Relaxed structures from a DFT study of H at the coincidence interface of Mo(110) with N-terminated TiN(111)

They can include metastable forms and reference structures, such as a clean host or a free molecule. Learned potentials proposed many of the starting structures, and made any amorphous part.

A slab (Mo83N52Ti39), relaxed in r2SCAN with the first 40 atoms held:
174
Lattice="7.2762 2.5725 0 -1.819 12.8626 0 0 0 32.88" pbc="T T F"
Ti 1.447 0.794 12.41
Ti 2.827 3.326 12.444
Ti 5.783 3.336 12.438
Ti 1.125 11.125 12.406
Ti 4.052 11.103 12.439
Ti 2.544 13.684 12.387
Ti 5.472 13.695 12.376
Ti -0.108 3.313 12.483
Ti 4.223 5.902 12.506
Ti -0.28 8.522 12.495
Ti 5.615 8.504 12.55
Ti 1.272 5.947 12.568
Ti 2.655 8.497 12.605
N 1.364 2.379 13.618
N 4.292 2.438 13.577
N 1.12 12.862 13.637
N 5.439 15.36 13.578
N 2.763 4.922 13.72
N 5.657 4.893 13.733
N -0.326 10.363 13.742
N 4.077 12.933 13.737
N -0.099 4.889 13.768
N 4.308 7.502 13.803
N 2.532 10.395 13.789
N 5.403 10.395 13.829
N 1.118 7.726 13.937
Mo 1.327 3.854 15.044
Mo 4.039 3.883 15.068
Mo 5.771 6.43 15.09
Mo 2.882 6.502 15.072
Mo 1.113 11.383 15.127
Mo 5.624 13.909 15.115
Mo 2.06 1.147 15.241
Mo 6.667 3.719 15.226
Mo -0.511 8.806 15.199
Mo 3.935 11.397 15.161
Mo 2.918 13.994 15.183
Mo 0.17 6.25 15.302
Mo 4.79 8.903 15.285
Mo 2.164 9.014 15.379
N 1.363 2.516 6.519
N 4.303 2.508 6.507
N 5.699 5.094 6.538
N -0.303 10.194 6.533
N 1.09 12.778 6.503
N 4.032 12.771 6.515
N 5.425 15.36 6.5
N -0.176 5.085 6.577
N 2.761 5.092 6.558
N 1.231 7.635 6.587
N 4.165 7.645 6.587
N 2.636 10.193 6.555
N 5.572 10.198 6.574
Ti -0.105 1.63 7.283
Ti 2.834 1.625 7.273
Ti 1.299 4.21 7.331
Ti 4.235 4.208 7.304
Ti -0.384 11.911 7.28
Ti 2.557 11.912 7.297
Ti 5.499 11.915 7.321
Ti 3.953 14.485 7.274
Ti -0.234 6.782 7.385
Ti 2.702 6.784 7.379
Ti 5.639 6.787 7.36
Ti 1.163 9.346 7.35
Ti 4.104 9.349 7.372
N 1.432 0.797 8.807
N 2.82 3.378 8.849
N 5.766 3.375 8.823
N 1.159 11.055 8.845
N 2.554 13.647 8.806
N 5.497 13.635 8.82
N -0.118 3.372 8.877
N 1.287 5.933 8.917
N 4.218 5.938 8.901
N -0.246 8.485 8.899
N 2.691 8.492 8.92
N 5.625 8.498 8.921
N 4.093 11.053 8.874
Ti 1.372 2.464 9.945
Ti 5.439 15.339 9.95
Ti 4.321 2.475 9.951
Ti 5.705 5.049 9.968
Ti 2.76 5.055 10.002
Ti -0.304 10.201 9.984
Ti 2.641 10.196 10.017
Ti 1.106 12.769 9.954
Ti 4.034 12.773 9.964
Ti -0.167 5.067 10.06
Ti 1.248 7.635 10.095
Ti 4.176 7.643 10.088
Ti 5.59 10.205 10.05
N -0.066 1.634 11.197
N 2.874 1.64 11.173
N 4.273 4.204 11.227
N -0.345 11.934 11.176
N 2.589 11.936 11.207
N 5.526 11.936 11.243
N 3.993 14.505 11.169
N 1.329 4.204 11.272
N -0.211 6.778 11.333
N 2.729 6.773 11.338
N 5.67 6.769 11.3
N 1.194 9.359 11.295
N 4.12 9.353 11.33
Mo 2.985 2.506 17.341
Mo 5.732 2.49 17.343
Mo 0.263 2.508 17.378
Mo 2.102 5.071 17.388
Mo 4.812 5.09 17.379
Mo -0.623 12.756 17.376
Mo 2.092 12.764 17.408
Mo 4.816 12.762 17.416
Mo -0.645 5.046 17.472
Mo 1.182 7.621 17.497
Mo 3.913 7.616 17.481
Mo 0.254 10.21 17.454
Mo 3 10.227 17.516
Mo 5.721 10.215 17.489
Mo 2.083 1.206 19.632
Mo 1.205 3.768 19.635
Mo 3.926 3.768 19.63
Mo 6.642 3.779 19.629
Mo 2.983 14.065 19.643
Mo 0.281 6.335 19.677
Mo 3.02 6.335 19.667
Mo 5.751 6.334 19.651
Mo -0.656 8.916 19.67
Mo 2.08 8.922 19.688
Mo 4.819 8.913 19.696
Mo -1.575 11.5 19.655
Mo 1.147 11.498 19.665
Mo 3.883 11.503 19.669
Mo 0.266 2.472 21.888
Mo 2.992 2.495 21.855
Mo 5.718 2.481 21.887
Mo -0.633 5.044 21.882
Mo 2.093 5.044 21.874
Mo 4.823 5.038 21.893
Mo 1.186 7.63 21.878
Mo 3.914 7.624 21.883
Mo 0.28 10.226 21.891
Mo 2.997 10.222 21.895
Mo 5.73 10.216 21.883
Mo -0.65 12.785 21.877
Mo 2.089 12.801 21.884
Mo 4.828 12.783 21.88
Mo 2.11 1.197 24.092
Mo 1.187 3.782 24.115
Mo 3.957 3.772 24.098
Mo 0.267 6.348 24.118
Mo 2.992 6.339 24.114
Mo 5.721 6.352 24.137
Mo -0.615 8.92 24.102
Mo 2.101 8.915 24.131
Mo 4.824 8.923 24.11
Mo -1.592 11.481 24.098
Mo 3.878 11.512 24.138
Mo 2.985 14.066 24.07
Mo 6.635 3.733 24.169
Mo 1.165 11.496 24.151
Mo 2.957 2.463 26.195
Mo 2.085 5.042 26.233
Mo 4.753 5.103 26.218
Mo 1.167 7.636 26.231
Mo 0.248 10.187 26.229
Mo 3.011 10.156 26.198
Mo 5.694 10.226 26.239
Mo 4.961 12.738 26.174
Mo -0.663 12.815 26.196
Mo 0.186 2.586 26.278
Mo -0.669 5.125 26.273
Mo 3.919 7.632 26.26
Mo 1.628 1.438 27.936

A slab (HMo83N52Ti39), relaxed in r2SCAN with the first 40 atoms held:
175
Lattice="7.2762 2.5725 0 -1.819 12.8626 0 0 0 32.88" pbc="T T F"
Ti 1.447 0.794 12.41
Ti 2.827 3.326 12.444
Ti 5.783 3.336 12.438
Ti 1.125 11.125 12.406
Ti 4.052 11.103 12.439
Ti 2.544 13.684 12.387
Ti 5.472 13.695 12.376
Ti -0.108 3.313 12.483
Ti 4.223 5.902 12.506
Ti -0.28 8.522 12.495
Ti 5.615 8.504 12.55
Ti 1.272 5.947 12.568
Ti 2.655 8.497 12.605
N 1.364 2.379 13.618
N 4.292 2.438 13.577
N 1.12 12.862 13.637
N 5.439 15.36 13.578
N 2.763 4.922 13.72
N 5.657 4.893 13.733
N -0.326 10.363 13.742
N 4.077 12.933 13.737
N -0.099 4.889 13.768
N 4.308 7.502 13.803
N 2.532 10.395 13.789
N 5.403 10.395 13.829
N 1.118 7.726 13.937
Mo 1.327 3.854 15.044
Mo 4.039 3.883 15.068
Mo 5.771 6.43 15.09
Mo 2.882 6.502 15.072
Mo 1.113 11.383 15.127
Mo 5.624 13.909 15.115
Mo 2.06 1.147 15.241
Mo 6.667 3.719 15.226
Mo -0.511 8.806 15.199
Mo 3.935 11.397 15.161
Mo 2.918 13.994 15.183
Mo 0.17 6.25 15.302
Mo 4.79 8.903 15.285
Mo 2.164 9.014 15.379
N 1.363 2.516 6.519
N 4.303 2.508 6.507
N 5.698 5.094 6.539
N -0.303 10.194 6.533
N 1.09 12.778 6.503
N 4.032 12.771 6.515
N 5.425 15.36 6.5
N -0.176 5.085 6.577
N 2.76 5.092 6.558
N 1.231 7.635 6.588
N 4.165 7.645 6.587
N 2.636 10.193 6.556
N 5.572 10.198 6.575
Ti -0.105 1.63 7.283
Ti 2.834 1.625 7.273
Ti 1.299 4.21 7.331
Ti 4.235 4.208 7.304
Ti -0.384 11.911 7.28
Ti 2.557 11.912 7.297
Ti 5.498 11.915 7.321
Ti 3.952 14.485 7.273
Ti -0.235 6.781 7.385
Ti 2.702 6.784 7.379
Ti 5.639 6.787 7.36
Ti 1.163 9.346 7.35
Ti 4.104 9.349 7.372
N 1.432 0.797 8.808
N 2.82 3.378 8.849
N 5.766 3.375 8.823
N 1.158 11.055 8.845
N 2.554 13.647 8.806
N 5.497 13.635 8.82
N -0.118 3.372 8.877
N 1.287 5.933 8.917
N 4.218 5.938 8.902
N -0.246 8.486 8.899
N 2.691 8.491 8.92
N 5.625 8.498 8.921
N 4.093 11.053 8.874
Ti 1.372 2.464 9.946
Ti 5.439 15.339 9.949
Ti 4.321 2.474 9.951
Ti 5.705 5.048 9.968
Ti 2.761 5.055 10.002
Ti -0.302 10.201 9.984
Ti 2.643 10.196 10.018
Ti 5.591 10.204 10.05
Ti 1.105 12.768 9.954
Ti 4.034 12.773 9.964
Ti -0.167 5.066 10.06
Ti 1.249 7.634 10.095
Ti 4.177 7.643 10.089
N -0.066 1.634 11.197
N 2.874 1.64 11.174
N 4.273 4.204 11.227
N -0.345 11.934 11.176
N 2.589 11.936 11.207
N 5.525 11.936 11.243
N 3.993 14.505 11.169
N 1.329 4.203 11.273
N -0.211 6.778 11.333
N 2.729 6.773 11.338
N 5.67 6.769 11.3
N 1.194 9.359 11.295
N 4.12 9.353 11.33
Mo 2.982 2.51 17.341
Mo 5.731 2.491 17.343
Mo 0.26 2.513 17.377
Mo 2.102 5.075 17.387
Mo 4.809 5.094 17.379
Mo -0.622 12.755 17.377
Mo 2.093 12.763 17.409
Mo 4.814 12.764 17.418
Mo -0.645 5.049 17.471
Mo 1.181 7.625 17.494
Mo 3.911 7.621 17.481
Mo 0.251 10.209 17.452
Mo 2.998 10.23 17.519
Mo 5.72 10.217 17.491
Mo 2.085 1.21 19.621
Mo 1.2 3.77 19.642
Mo 3.927 3.772 19.627
Mo 6.644 3.78 19.615
Mo 2.978 14.072 19.64
Mo 0.278 6.339 19.678
Mo 3.01 6.34 19.667
Mo 5.739 6.338 19.653
Mo -0.657 8.922 19.673
Mo 2.075 8.927 19.693
Mo 4.817 8.919 19.699
Mo -1.576 11.504 19.654
Mo 1.15 11.506 19.667
Mo 3.887 11.508 19.673
Mo 0.274 2.485 21.87
Mo 2.996 2.494 21.878
Mo 5.714 2.492 21.893
Mo -0.631 5.058 21.882
Mo 2.1 5.056 21.875
Mo 4.827 5.056 21.877
Mo 1.18 7.637 21.894
Mo 3.912 7.633 21.886
Mo 0.268 10.23 21.899
Mo 2.993 10.217 21.895
Mo 5.725 10.22 21.889
Mo -0.652 12.793 21.874
Mo 2.079 12.799 21.884
Mo 4.807 12.793 21.884
Mo 2.112 1.195 24.12
Mo 1.174 3.773 24.109
Mo 3.904 3.78 24.136
Mo 6.64 3.777 24.115
Mo 0.279 6.345 24.125
Mo 2.999 6.348 24.127
Mo 5.721 6.359 24.126
Mo -0.644 8.931 24.12
Mo 2.089 8.929 24.136
Mo 4.822 8.927 24.114
Mo -1.548 11.505 24.117
Mo 1.171 11.509 24.13
Mo 3.878 11.523 24.134
Mo 3 14.072 24.135
Mo 0.314 2.511 26.233
Mo 5.822 2.517 26.22
Mo 2.975 2.562 26.241
Mo -0.653 5.061 26.243
Mo 2.096 5.069 26.248
Mo 1.153 7.636 26.247
Mo 0.201 10.185 26.21
Mo 3.016 10.16 26.218
Mo 5.688 10.202 26.236
Mo -0.662 12.798 26.211
Mo 4.852 12.777 26.22
Mo 4.826 5.093 26.278
Mo 3.877 7.65 26.258
H 4.469 3.359 27.332

A slab (HMo83N52Ti39), relaxed in r2SCAN with the first 40 atoms held:
175
Lattice="7.2762 2.5725 0 -1.819 12.8626 0 0 0 32.88" pbc="T T F"
Ti 1.447 0.794 12.41
Ti 2.827 3.326 12.444
Ti 5.783 3.336 12.438
Ti 1.125 11.125 12.406
Ti 4.052 11.103 12.439
Ti 2.544 13.684 12.387
Ti 5.472 13.695 12.376
Ti -0.108 3.313 12.483
Ti 4.223 5.902 12.506
Ti -0.28 8.522 12.495
Ti 5.615 8.504 12.55
Ti 1.272 5.947 12.568
Ti 2.655 8.497 12.605
N 1.364 2.379 13.618
N 4.292 2.438 13.577
N 1.12 12.862 13.637
N 5.439 15.36 13.578
N 2.763 4.922 13.72
N 5.657 4.893 13.733
N -0.326 10.363 13.742
N 4.077 12.933 13.737
N -0.099 4.889 13.768
N 4.308 7.502 13.803
N 2.532 10.395 13.789
N 5.403 10.395 13.829
N 1.118 7.726 13.937
Mo 1.327 3.854 15.044
Mo 4.039 3.883 15.068
Mo 5.771 6.43 15.09
Mo 2.882 6.502 15.072
Mo 1.113 11.383 15.127
Mo 5.624 13.909 15.115
Mo 2.06 1.147 15.241
Mo 6.667 3.719 15.226
Mo -0.511 8.806 15.199
Mo 3.935 11.397 15.161
Mo 2.918 13.994 15.183
Mo 0.17 6.25 15.302
Mo 4.79 8.903 15.285
Mo 2.164 9.014 15.379
N 1.363 2.516 6.519
N 4.303 2.508 6.506
N 5.698 5.094 6.538
N -0.303 10.194 6.532
N 1.09 12.778 6.503
N 4.032 12.771 6.515
N 5.425 15.36 6.5
N -0.176 5.085 6.577
N 2.76 5.092 6.558
N 1.23 7.635 6.587
N 4.164 7.645 6.587
N 2.635 10.193 6.555
N 5.572 10.198 6.574
Ti -0.105 1.63 7.282
Ti 2.834 1.625 7.273
Ti 1.299 4.21 7.33
Ti 4.235 4.208 7.303
Ti 1.163 9.346 7.35
Ti -0.384 11.911 7.28
Ti 2.557 11.912 7.297
Ti 5.498 11.915 7.321
Ti 3.952 14.485 7.273
Ti -0.235 6.782 7.384
Ti 2.702 6.784 7.378
Ti 5.639 6.787 7.359
Ti 4.104 9.349 7.372
N 1.431 0.797 8.807
N 2.82 3.378 8.849
N 5.766 3.375 8.822
N 1.159 11.055 8.845
N 2.554 13.647 8.806
N 5.497 13.635 8.82
N -0.118 3.372 8.877
N 1.287 5.933 8.917
N 4.218 5.938 8.901
N -0.246 8.485 8.899
N 2.691 8.492 8.92
N 5.625 8.498 8.921
N 4.093 11.053 8.874
Ti 1.372 2.464 9.946
Ti 5.439 15.339 9.95
Ti 4.321 2.475 9.951
Ti 5.705 5.049 9.968
Ti 2.76 5.056 10.002
Ti -0.304 10.201 9.984
Ti 2.642 10.196 10.017
Ti 5.59 10.205 10.049
Ti 1.105 12.769 9.954
Ti 4.034 12.773 9.965
Ti -0.167 5.067 10.06
Ti 1.248 7.635 10.095
Ti 4.176 7.643 10.089
N -0.066 1.634 11.196
N 2.874 1.64 11.173
N 4.272 4.204 11.227
N -0.345 11.935 11.176
N 2.589 11.936 11.207
N 5.526 11.935 11.243
N 3.993 14.505 11.169
N 1.328 4.203 11.272
N -0.211 6.778 11.333
N 2.729 6.773 11.337
N 5.67 6.769 11.3
N 1.194 9.359 11.294
N 4.12 9.353 11.329
Mo 2.982 2.506 17.338
Mo 5.728 2.489 17.341
Mo 0.259 2.511 17.376
Mo 2.099 5.073 17.389
Mo 4.808 5.09 17.383
Mo -0.624 12.756 17.373
Mo 2.093 12.763 17.407
Mo 4.814 12.762 17.417
Mo -0.645 5.047 17.468
Mo 1.176 7.623 17.493
Mo 3.909 7.618 17.485
Mo 0.253 10.208 17.453
Mo 2.998 10.229 17.518
Mo 5.718 10.215 17.491
Mo 2.083 1.206 19.628
Mo 1.201 3.771 19.637
Mo 3.922 3.774 19.626
Mo 6.641 3.776 19.619
Mo 2.975 14.069 19.645
Mo 0.274 6.338 19.681
Mo 3.008 6.341 19.663
Mo 5.74 6.335 19.656
Mo -0.66 8.916 19.677
Mo 2.077 8.921 19.692
Mo 4.815 8.911 19.695
Mo -1.582 11.501 19.652
Mo 1.144 11.499 19.661
Mo 3.88 11.502 19.678
Mo 0.262 2.482 21.863
Mo 2.983 2.487 21.878
Mo 5.707 2.482 21.882
Mo 2.093 5.047 21.886
Mo -0.636 5.054 21.886
Mo 4.814 5.057 21.863
Mo 1.183 7.63 21.893
Mo 3.909 7.629 21.894
Mo 0.266 10.219 21.881
Mo 2.99 10.212 21.891
Mo 5.723 10.217 21.899
Mo -0.655 12.784 21.865
Mo 2.082 12.805 21.887
Mo 4.811 12.791 21.884
Mo 6.641 3.788 24.047
Mo 2.101 1.176 24.11
Mo 1.198 3.78 24.107
Mo 3.94 3.765 24.122
Mo 0.272 6.348 24.135
Mo 3.01 6.35 24.135
Mo 5.747 6.35 24.146
Mo -0.667 8.911 24.1
Mo 4.81 8.918 24.135
Mo -1.587 11.513 24.115
Mo 1.147 11.486 24.076
Mo 3.864 11.51 24.135
Mo 2.066 8.925 24.159
Mo 2.984 14.069 24.15
Mo 0.366 2.442 26.23
Mo 3.061 2.612 26.205
Mo 2.128 5.067 26.239
Mo 4.894 5.06 26.211
Mo 1.182 7.635 26.247
Mo 2.951 10.213 26.228
Mo 5.698 10.214 26.233
Mo 4.79 12.677 26.21
Mo -0.639 5.062 26.254
Mo 3.908 7.644 26.259
Mo 0.147 10.269 26.253
Mo 0.596 12.836 26.448
Mo 5.394 15.398 26.411
H 1.529 11.203 27.274

A slab (HMo83N52Ti39), relaxed in r2SCAN with the first 40 atoms held:
175
Lattice="7.2762 2.5725 0 -1.819 12.8626 0 0 0 32.88" pbc="T T F"
Ti 1.447 0.794 12.41
Ti 2.827 3.326 12.444
Ti 5.783 3.336 12.438
Ti 1.125 11.125 12.406
Ti 4.052 11.103 12.439
Ti 2.544 13.684 12.387
Ti 5.472 13.695 12.376
Ti -0.108 3.313 12.483
Ti 4.223 5.902 12.506
Ti -0.28 8.522 12.495
Ti 5.615 8.504 12.55
Ti 1.272 5.947 12.568
Ti 2.655 8.497 12.605
N 1.364 2.379 13.618
N 4.292 2.438 13.577
N 1.12 12.862 13.637
N 5.439 15.36 13.578
N 2.763 4.922 13.72
N 5.657 4.893 13.733
N -0.326 10.363 13.742
N 4.077 12.933 13.737
N -0.099 4.889 13.768
N 4.308 7.502 13.803
N 2.532 10.395 13.789
N 5.403 10.395 13.829
N 1.118 7.726 13.937
Mo 1.327 3.854 15.044
Mo 4.039 3.883 15.068
Mo 5.771 6.43 15.09
Mo 2.882 6.502 15.072
Mo 1.113 11.383 15.127
Mo 5.624 13.909 15.115
Mo 2.06 1.147 15.241
Mo 6.667 3.719 15.226
Mo -0.511 8.806 15.199
Mo 3.935 11.397 15.161
Mo 2.918 13.994 15.183
Mo 0.17 6.25 15.302
Mo 4.79 8.903 15.285
Mo 2.164 9.014 15.379
N 1.363 2.516 6.519
N 4.303 2.508 6.507
N 5.698 5.094 6.538
N -0.303 10.194 6.533
N 1.09 12.778 6.503
N 4.032 12.771 6.515
N 5.425 15.36 6.5
N -0.176 5.085 6.577
N 2.76 5.092 6.558
N 1.23 7.635 6.587
N 4.165 7.645 6.587
N 2.636 10.193 6.555
N 5.572 10.198 6.574
Ti -0.105 1.63 7.283
Ti 2.834 1.625 7.273
Ti 1.299 4.21 7.331
Ti 4.235 4.208 7.304
Ti -0.384 11.911 7.28
Ti 2.557 11.912 7.297
Ti 5.498 11.915 7.321
Ti 3.952 14.485 7.273
Ti -0.235 6.782 7.385
Ti 2.702 6.784 7.379
Ti 5.639 6.787 7.36
Ti 1.163 9.346 7.35
Ti 4.104 9.349 7.372
N 1.431 0.797 8.807
N 2.819 3.378 8.849
N 5.766 3.375 8.822
N 1.159 11.055 8.845
N 2.554 13.647 8.806
N 5.497 13.635 8.82
N -0.118 3.372 8.877
N 1.287 5.933 8.917
N 4.218 5.938 8.901
N -0.246 8.485 8.899
N 2.691 8.491 8.92
N 5.625 8.498 8.921
N 4.093 11.053 8.873
Ti 1.372 2.464 9.946
Ti 5.439 15.339 9.95
Ti 4.321 2.474 9.951
Ti 5.705 5.048 9.968
Ti 2.76 5.055 10.001
Ti -0.303 10.201 9.985
Ti 2.643 10.196 10.017
Ti 1.105 12.768 9.954
Ti 4.034 12.773 9.964
Ti -0.168 5.066 10.06
Ti 1.248 7.634 10.095
Ti 4.177 7.643 10.088
Ti 5.591 10.205 10.05
N -0.066 1.634 11.197
N 2.874 1.64 11.173
N 4.272 4.203 11.226
N -0.345 11.935 11.176
N 2.589 11.936 11.207
N 5.526 11.935 11.243
N 3.993 14.505 11.169
N 1.329 4.203 11.272
N -0.211 6.778 11.333
N 2.729 6.773 11.337
N 5.67 6.769 11.3
N 1.194 9.359 11.295
N 4.12 9.353 11.33
Mo 2.982 2.506 17.34
Mo 5.728 2.489 17.342
Mo 0.261 2.512 17.376
Mo 2.099 5.073 17.389
Mo 4.808 5.091 17.383
Mo -0.625 12.756 17.375
Mo 2.092 12.76 17.409
Mo 4.815 12.76 17.421
Mo -0.647 5.047 17.469
Mo 1.177 7.623 17.497
Mo 3.91 7.616 17.481
Mo 0.253 10.207 17.455
Mo 2.998 10.227 17.517
Mo 5.718 10.214 17.49
Mo 2.08 1.205 19.628
Mo 1.198 3.767 19.634
Mo 3.921 3.769 19.622
Mo 6.638 3.772 19.622
Mo -1.583 11.5 19.644
Mo 2.976 14.068 19.638
Mo 0.272 6.337 19.68
Mo 3.008 6.336 19.668
Mo 5.744 6.331 19.659
Mo -0.657 8.92 19.681
Mo 2.08 8.918 19.691
Mo 4.814 8.914 19.699
Mo 1.142 11.498 19.658
Mo 3.88 11.502 19.678
Mo 0.265 2.473 21.883
Mo 2.992 2.487 21.873
Mo 5.718 2.491 21.884
Mo -0.635 5.049 21.89
Mo 2.094 5.046 21.874
Mo 4.819 5.05 21.872
Mo 1.176 7.629 21.889
Mo 3.908 7.625 21.888
Mo 0.254 10.218 21.888
Mo 2.985 10.21 21.898
Mo 5.718 10.208 21.893
Mo -0.653 12.784 21.876
Mo 2.08 12.799 21.888
Mo 4.801 12.788 21.883
Mo 2.079 1.201 24.114
Mo 1.179 3.767 24.116
Mo 3.928 3.755 24.125
Mo 6.632 3.766 24.125
Mo 2.999 6.334 24.109
Mo 5.727 6.337 24.13
Mo 0.268 6.35 24.129
Mo -0.643 8.926 24.111
Mo 2.087 8.913 24.138
Mo 4.817 8.915 24.139
Mo -1.59 11.508 24.129
Mo 1.159 11.499 24.117
Mo 3.894 11.494 24.142
Mo 2.985 14.074 24.126
Mo 0.345 2.511 26.212
Mo 2.955 2.507 26.215
Mo -0.584 5.044 26.24
Mo 2.147 5.075 26.244
Mo 4.789 5.119 26.227
Mo 1.161 7.63 26.237
Mo 0.216 10.196 26.233
Mo 4.795 12.722 26.209
Mo -0.612 12.774 26.217
Mo 2.014 12.752 26.212
Mo 3.966 7.611 26.281
Mo 2.928 10.207 26.257
Mo 5.705 10.21 26.275
H 4.241 9.297 27.352

A slab (HMo83N52Ti39), relaxed in r2SCAN with the first 40 atoms held:
175
Lattice="7.2762 2.5725 0 -1.819 12.8626 0 0 0 32.88" pbc="T T F"
Ti 1.447 0.794 12.41
Ti 2.827 3.326 12.444
Ti 5.783 3.336 12.438
Ti 1.125 11.125 12.406
Ti 4.052 11.103 12.439
Ti 2.544 13.684 12.387
Ti 5.472 13.695 12.376
Ti -0.108 3.313 12.483
Ti 4.223 5.902 12.506
Ti -0.28 8.522 12.495
Ti 5.615 8.504 12.55
Ti 1.272 5.947 12.568
Ti 2.655 8.497 12.605
N 1.364 2.379 13.618
N 4.292 2.438 13.577
N 1.12 12.862 13.637
N 5.439 15.36 13.578
N 2.763 4.922 13.72
N 5.657 4.893 13.733
N -0.326 10.363 13.742
N 4.077 12.933 13.737
N -0.099 4.889 13.768
N 4.308 7.502 13.803
N 2.532 10.395 13.789
N 5.403 10.395 13.829
N 1.118 7.726 13.937
Mo 1.327 3.854 15.044
Mo 4.039 3.883 15.068
Mo 5.771 6.43 15.09
Mo 2.882 6.502 15.072
Mo 1.113 11.383 15.127
Mo 5.624 13.909 15.115
Mo 2.06 1.147 15.241
Mo 6.667 3.719 15.226
Mo -0.511 8.806 15.199
Mo 3.935 11.397 15.161
Mo 2.918 13.994 15.183
Mo 0.17 6.25 15.302
Mo 4.79 8.903 15.285
Mo 2.164 9.014 15.379
N 1.363 2.516 6.519
N 4.303 2.508 6.507
N 5.698 5.094 6.538
N -0.303 10.194 6.533
N 1.09 12.778 6.503
N 4.033 12.771 6.515
N 5.425 15.36 6.5
N -0.176 5.085 6.577
N 2.761 5.092 6.558
N 1.231 7.635 6.587
N 4.165 7.645 6.587
N 2.636 10.193 6.555
N 5.572 10.198 6.574
Ti -0.104 1.63 7.283
Ti 2.834 1.625 7.273
Ti 1.299 4.21 7.331
Ti 4.235 4.208 7.304
Ti -0.384 11.911 7.28
Ti 2.557 11.912 7.297
Ti 5.499 11.915 7.321
Ti 3.953 14.485 7.273
Ti -0.235 6.782 7.384
Ti 2.702 6.784 7.379
Ti 5.639 6.787 7.359
Ti 1.163 9.346 7.35
Ti 4.104 9.35 7.372
N 1.432 0.797 8.807
N 2.82 3.378 8.849
N 5.766 3.375 8.823
N 1.159 11.055 8.845
N 2.554 13.647 8.806
N 5.497 13.635 8.82
N -0.118 3.372 8.877
N 1.287 5.933 8.917
N 4.218 5.938 8.901
N -0.246 8.485 8.899
N 2.691 8.492 8.92
N 5.625 8.498 8.921
N 4.093 11.053 8.873
Ti 1.372 2.464 9.946
Ti 5.439 15.339 9.95
Ti 4.321 2.475 9.951
Ti 5.705 5.049 9.968
Ti 2.761 5.056 10.002
Ti -0.304 10.202 9.984
Ti 2.641 10.196 10.017
Ti 5.59 10.205 10.049
Ti 1.106 12.769 9.954
Ti 4.034 12.773 9.964
Ti -0.167 5.067 10.06
Ti 1.248 7.635 10.095
Ti 4.176 7.643 10.089
N -0.066 1.634 11.197
N 2.874 1.64 11.173
N 4.272 4.204 11.227
N -0.345 11.934 11.176
N 2.589 11.936 11.207
N 5.526 11.935 11.243
N 3.993 14.505 11.169
N 1.329 4.203 11.272
N -0.211 6.778 11.333
N 2.729 6.773 11.337
N 5.67 6.769 11.3
N 1.194 9.359 11.295
N 4.12 9.353 11.329
Mo 2.981 2.507 17.338
Mo 5.728 2.489 17.34
Mo 0.259 2.512 17.375
Mo 2.099 5.074 17.388
Mo 4.808 5.091 17.384
Mo -0.624 12.756 17.373
Mo 2.093 12.763 17.406
Mo 4.814 12.762 17.417
Mo -0.646 5.048 17.469
Mo 1.177 7.623 17.494
Mo 3.909 7.619 17.484
Mo 0.253 10.207 17.453
Mo 2.999 10.228 17.52
Mo 5.719 10.214 17.491
Mo 2.082 1.206 19.625
Mo 1.2 3.771 19.638
Mo 3.921 3.775 19.626
Mo 6.64 3.776 19.618
Mo -1.581 11.501 19.65
Mo 2.976 14.07 19.646
Mo 0.275 6.337 19.682
Mo 3.007 6.34 19.665
Mo 5.739 6.336 19.656
Mo -0.66 8.916 19.678
Mo 2.079 8.919 19.693
Mo 4.816 8.911 19.697
Mo 1.144 11.499 19.661
Mo 3.881 11.501 19.677
Mo 0.259 2.483 21.86
Mo 2.98 2.488 21.877
Mo 5.705 2.484 21.879
Mo 2.094 5.045 21.89
Mo -0.635 5.054 21.893
Mo 4.812 5.058 21.865
Mo 1.183 7.629 21.897
Mo 3.909 7.628 21.897
Mo 0.265 10.217 21.878
Mo 2.994 10.21 21.889
Mo 5.723 10.216 21.9
Mo -0.656 12.784 21.862
Mo 2.083 12.805 21.88
Mo 4.811 12.79 21.887
Mo 6.633 3.791 24.044
Mo 2.088 1.171 24.092
Mo 1.204 3.779 24.123
Mo 3.939 3.761 24.128
Mo 0.273 6.35 24.136
Mo 5.758 6.351 24.139
Mo -0.659 8.918 24.117
Mo 4.812 8.917 24.141
Mo -1.589 11.515 24.106
Mo 1.155 11.484 24.064
Mo 3.864 11.51 24.135
Mo 3.008 6.347 24.153
Mo 2.067 8.922 24.153
Mo 2.971 14.062 24.154
Mo 0.374 2.438 26.234
Mo 3.108 2.565 26.212
Mo 4.923 5.044 26.24
Mo 2.933 10.219 26.213
Mo 5.701 10.205 26.232
Mo 0.182 10.268 26.226
Mo 4.761 12.701 26.197
Mo -0.632 5.045 26.254
Mo 2.096 5.079 26.256
Mo 3.905 7.635 26.254
Mo 1.175 7.652 26.26
Mo 0.632 12.806 26.4
Mo 5.382 15.392 26.386
H 3.479 4.177 27.337
